Relaxed structures: Fm-3m Pt(111) on P42/mmc PtS(101)

15 cells of Pt(111) on 4 of PtS(101), with [13-4] along [1-2-1]; the film is strained by −0.1% and −2.6% in the plane and +2.0% along its normal. The learned potential PET-MAD placed the film on the substrate, for up to three pairs of terminations. DFT then relaxed up to 6 Å on each side of the interface, with the rest of the substrate held and the rest of the film rigid, and the same atoms of each slab alone.

The interface (Pt154S64), relaxed in r2SCAN+rVV10:
218
Lattice="6.9529 7.0396 0 -6.9529 7.0396 0 0 0 50.4" pbc="T T F"
S 0 3.448 7.179
S -3.477 10.487 7.179
S -0.001 10.487 7.179
S 3.476 10.487 7.179
Pt -1.739 2.14 7.97
Pt 1.737 2.14 7.97
Pt -3.474 5.553 7.987
Pt 0.003 5.553 7.987
Pt 3.479 5.553 7.987
Pt -1.739 9.18 7.97
Pt 1.737 9.18 7.97
Pt 0.002 12.593 7.987
S 0.001 0.762 8.635
S -3.476 7.801 8.635
S 0.001 7.801 8.635
S 3.477 7.801 8.635
S -3.475 5.122 10.19
S 0.002 5.122 10.19
S 3.478 5.122 10.19
S 0.002 12.162 10.19
Pt 0 0.27 10.908
Pt -1.736 3.781 10.904
Pt 1.74 3.781 10.904
Pt -3.476 7.31 10.908
Pt 0 7.31 10.908
Pt 3.477 7.31 10.908
Pt -1.736 10.821 10.904
Pt 1.74 10.821 10.904
S 0.002 2.452 11.666
S -3.475 9.491 11.666
S 0.002 9.491 11.666
S 3.478 9.491 11.666
S -3.476 6.826 13.171
S 0 6.826 13.171
S 3.476 6.826 13.171
S 0 13.865 13.171
Pt 0 1.975 13.927
Pt -5.215 5.495 13.927
Pt -1.738 5.495 13.927
Pt 1.738 5.495 13.927
Pt 5.215 5.495 13.927
Pt -3.476 9.015 13.927
Pt 0 9.015 13.927
Pt 3.476 9.015 13.927
S -3.476 4.164 14.683
S 0 4.164 14.683
S 3.476 4.164 14.683
S 0 11.204 14.683
S 0 1.503 16.194
S -3.476 8.543 16.194
S 0 8.543 16.194
S 3.476 8.543 16.194
Pt -3.476 3.692 16.95
Pt 0 3.692 16.95
Pt 3.476 3.692 16.95
Pt -5.215 7.212 16.95
Pt -1.738 7.212 16.95
Pt 1.738 7.212 16.95
Pt 5.215 7.212 16.95
Pt 0 10.732 16.95
S -3.476 5.881 17.706
S 0 5.881 17.706
S 3.476 5.881 17.706
S 0 12.921 17.706
S 0 3.22 19.217
S -3.476 10.259 19.217
S 0 10.259 19.217
S 3.476 10.259 19.217
Pt -1.738 1.889 19.973
Pt 1.738 1.889 19.973
Pt -3.476 5.409 19.973
Pt 0 5.409 19.973
Pt 3.476 5.409 19.973
Pt -1.738 8.929 19.973
Pt 1.738 8.929 19.973
Pt 0 12.449 19.973
S 0 0.558 20.729
S -3.476 7.598 20.729
S 0 7.598 20.729
S 3.476 7.598 20.729
S -3.476 4.937 22.24
S 0 4.937 22.24
S 3.476 4.937 22.24
S 0 11.976 22.24
Pt 0 0.086 22.996
Pt -1.738 3.606 22.996
Pt 1.738 3.606 22.996
Pt -3.476 7.126 22.996
Pt 0 7.126 22.996
Pt 3.476 7.126 22.996
Pt -1.738 10.646 22.996
Pt 1.738 10.646 22.996
S 0 2.275 23.751
S -3.476 9.315 23.751
S 0 9.315 23.751
S 3.476 9.315 23.751
S -3.478 6.642 25.259
S 0.001 6.656 25.263
S 3.472 6.655 25.263
S -0.001 13.681 25.26
Pt 0.034 1.786 26.024
Pt -5.216 5.299 25.999
Pt -1.732 5.318 26.032
Pt 1.737 5.327 26.044
Pt 5.206 5.318 26.032
Pt -3.513 8.825 26.024
Pt -0.007 8.853 26.005
Pt 3.48 8.853 26.005
S -3.472 3.988 26.763
S 0.012 3.966 26.782
S 3.461 3.966 26.781
S -0.008 11.028 26.763
S 0.014 8.389 28.245
S 3.455 8.389 28.245
S 0.009 1.296 28.294
S -3.493 8.336 28.294
Pt 1.734 6.97 28.821
Pt -1.709 6.991 28.893
Pt 5.178 6.991 28.894
Pt 0.037 10.54 29.031
Pt 3.432 10.539 29.031
Pt -0.039 3.463 29.051
Pt -5.218 7.015 29.137
Pt -3.445 10.503 29.051
S 0.032 5.633 29.548
S 3.437 5.633 29.549
S -3.391 5.632 29.663
S -0.093 12.672 29.665
Pt -1.055 3.104 31.536
Pt 1.732 3.148 31.466
Pt -2.435 10.144 31.537
Pt 1.732 7.802 31.606
Pt 0.345 10.08 31.585
Pt 3.118 10.08 31.585
Pt -1.11 7.834 31.65
Pt 4.574 7.834 31.651
Pt 0.372 0.856 31.769
Pt -2.547 5.457 31.781
Pt 0.283 5.48 31.759
Pt 3.181 5.479 31.759
Pt -3.862 7.895 31.768
Pt -0.942 12.497 31.781
Pt -5.221 5.436 31.894
Pt 0.347 3.798 33.942
Pt 3.115 3.798 33.942
Pt -1.055 1.484 34.028
Pt -2.442 3.788 33.977
Pt -1.076 6.154 34.047
Pt 1.732 6.152 34.022
Pt 4.539 6.154 34.047
Pt -2.436 8.523 34.028
Pt 0.337 8.481 33.957
Pt 3.126 8.481 33.957
Pt -1.048 10.828 33.977
Pt 1.732 10.811 34.023
Pt -3.837 6.176 34.146
Pt -5.221 8.531 34.083
Pt 0.347 13.215 34.146
Pt 0.326 2.212 36.311
Pt -3.828 4.535 36.335
Pt -1.05 4.538 36.296
Pt 1.732 4.533 36.291
Pt -2.417 6.904 36.349
Pt 0.352 6.89 36.318
Pt 3.111 6.89 36.318
Pt 5.881 6.904 36.349
Pt -1.027 9.239 36.283
Pt 1.732 9.228 36.263
Pt 4.49 9.239 36.284
Pt -3.815 9.251 36.311
Pt -2.44 11.577 36.296
Pt 0.339 11.574 36.336
Pt -5.221 6.91 36.381
Pt 0.342 0.635 38.598
Pt -1.048 2.981 38.598
Pt 1.733 2.981 38.598
Pt -5.22 5.328 38.598
Pt -2.439 5.328 38.598
Pt 0.342 5.328 38.598
Pt 3.123 5.328 38.598
Pt -3.829 7.674 38.598
Pt -1.048 7.674 38.598
Pt 1.733 7.674 38.598
Pt 4.514 7.674 38.598
Pt -2.439 10.021 38.598
Pt 0.342 10.021 38.598
Pt 3.123 10.021 38.598
Pt -1.048 12.367 38.598
Pt -1.046 1.412 40.894
Pt -2.436 3.759 40.894
Pt 0.345 3.759 40.894
Pt 3.126 3.759 40.894
Pt -3.827 6.105 40.894
Pt -1.046 6.105 40.894
Pt 1.735 6.105 40.894
Pt 4.516 6.105 40.894
Pt -5.218 8.452 40.894
Pt -2.437 8.452 40.894
Pt 0.345 8.452 40.894
Pt 3.126 8.452 40.894
Pt -1.046 10.798 40.894
Pt 1.735 10.798 40.894
Pt 0.345 13.145 40.894
Pt 0.346 2.195 43.23
Pt -3.826 4.542 43.23
Pt -1.045 4.542 43.23
Pt 1.736 4.542 43.23
Pt -5.217 6.889 43.23
Pt -2.436 6.889 43.23
Pt 0.346 6.889 43.23
Pt 3.127 6.888 43.23
Pt 5.908 6.888 43.23
Pt -3.826 9.235 43.23
Pt -1.045 9.235 43.23
Pt 1.736 9.235 43.23
Pt 4.517 9.235 43.23
Pt -2.436 11.582 43.23
Pt 0.346 11.582 43.23

The strained slab of Fm-3m Pt(111) alone (Pt90), relaxed in r2SCAN+rVV10:
90
Lattice="6.9529 7.0396 0 -6.9529 7.0396 0 0 0 25.6" pbc="T T F"
Pt 0.308 0.574 7.076
Pt -1.082 2.92 7.076
Pt 1.699 2.921 7.075
Pt -2.473 5.267 7.076
Pt 0.309 5.267 7.077
Pt 3.09 5.267 7.075
Pt -3.863 7.613 7.075
Pt -1.082 7.613 7.076
Pt 1.699 7.613 7.075
Pt 4.48 7.613 7.075
Pt -2.473 9.96 7.075
Pt 0.309 9.96 7.075
Pt 3.09 9.959 7.075
Pt -1.082 12.306 7.076
Pt 1.699 12.306 7.075
Pt -1.069 1.328 9.385
Pt -2.46 3.675 9.385
Pt 0.321 3.674 9.386
Pt 3.103 3.674 9.385
Pt -3.851 6.021 9.385
Pt -1.069 6.021 9.386
Pt 1.713 6.021 9.385
Pt 4.494 6.021 9.385
Pt -5.241 8.368 9.385
Pt -2.46 8.367 9.385
Pt 0.322 8.366 9.385
Pt 3.103 8.368 9.384
Pt -1.069 10.713 9.385
Pt 1.712 10.714 9.384
Pt 0.322 13.06 9.385
Pt 0.337 2.11 11.665
Pt -3.836 4.457 11.664
Pt -1.054 4.456 11.665
Pt 1.728 4.457 11.665
Pt -5.226 6.804 11.665
Pt -2.445 6.803 11.665
Pt 0.337 6.803 11.665
Pt 3.118 6.803 11.664
Pt 5.899 6.804 11.665
Pt -3.835 9.15 11.664
Pt -1.054 9.149 11.665
Pt 4.508 9.15 11.665
Pt 1.727 9.15 11.664
Pt -2.444 11.496 11.665
Pt 0.336 11.497 11.665
Pt 0.347 0.538 13.947
Pt -1.043 2.884 13.947
Pt 1.738 2.884 13.947
Pt -2.434 5.231 13.947
Pt 0.348 5.231 13.947
Pt 3.129 5.231 13.947
Pt -3.824 7.577 13.947
Pt -1.043 7.577 13.947
Pt 1.738 7.577 13.947
Pt 4.519 7.577 13.947
Pt -2.434 9.924 13.947
Pt 0.347 9.924 13.947
Pt 3.129 9.924 13.947
Pt -1.043 12.27 13.947
Pt 1.738 12.27 13.947
Pt -1.041 1.315 16.242
Pt -2.431 3.662 16.242
Pt 0.35 3.662 16.242
Pt 3.131 3.662 16.242
Pt -3.822 6.008 16.242
Pt -1.041 6.008 16.242
Pt 1.74 6.008 16.242
Pt 4.522 6.008 16.242
Pt -5.212 8.355 16.242
Pt -2.431 8.355 16.242
Pt 0.35 8.355 16.242
Pt 3.131 8.355 16.242
Pt -1.041 10.701 16.242
Pt 1.74 10.701 16.242
Pt 0.35 13.048 16.242
Pt 0.351 2.098 18.579
Pt -3.821 4.445 18.579
Pt -1.04 4.445 18.579
Pt 1.741 4.445 18.579
Pt -5.211 6.791 18.579
Pt -2.43 6.791 18.579
Pt 0.351 6.791 18.579
Pt 3.132 6.791 18.579
Pt 5.913 6.791 18.579
Pt -3.821 9.138 18.579
Pt -1.04 9.138 18.579
Pt 1.741 9.138 18.579
Pt 4.523 9.138 18.579
Pt -2.43 11.484 18.579
Pt 0.351 11.484 18.579
